Relaxed structures from a DFT study of a free-standing 0.84 nm thick (110) film of RuAl (Pm-3m); 4 atomic layers

They can include metastable forms, forms that only their symmetry keeps from distorting, and reference structures, such as a clean host or a free molecule. Many lattices were held, and may come from another functional.

A film (4 Al and 4 Ru atoms), relaxed in PBEsol:
8
Lattice="2.983 0 0 0 4.2186 0 0 0 21.3" pbc="T T F"
Al 1.492 0 7.508
Ru 0 2.109 7.524
Ru 0 0 9.613
Al 1.492 2.109 9.605
Al 1.492 0 11.695
Ru 0 2.109 11.687
Ru 0 0 13.776
Al 1.492 2.109 13.792

A film (4 Al and 4 Ru atoms), relaxed in r2SCAN:
8
Lattice="2.983 0 0 0 4.2186 0 0 0 21.3" pbc="T T F"
Al 1.492 0 7.527
Ru 0 2.109 7.489
Ru 0 0 9.615
Al 1.492 2.109 9.591
Al 1.492 0 11.709
Ru 0 2.109 11.685
Ru 0 0 13.811
Al 1.492 2.109 13.773

A film (4 Al and 4 Ru atoms, net moment 0.7 μB), relaxed in r2SCAN:
8
Lattice="2.983 0 0 0 4.2186 0 0 0 21.3" pbc="T T F"
Al 1.492 0 7.521
Ru 0 2.109 7.493
Ru 0 0 9.607
Al 1.492 2.109 9.601
Al 1.492 0 11.699
Ru 0 2.109 11.693
Ru 0 0 13.807
Al 1.492 2.109 13.779
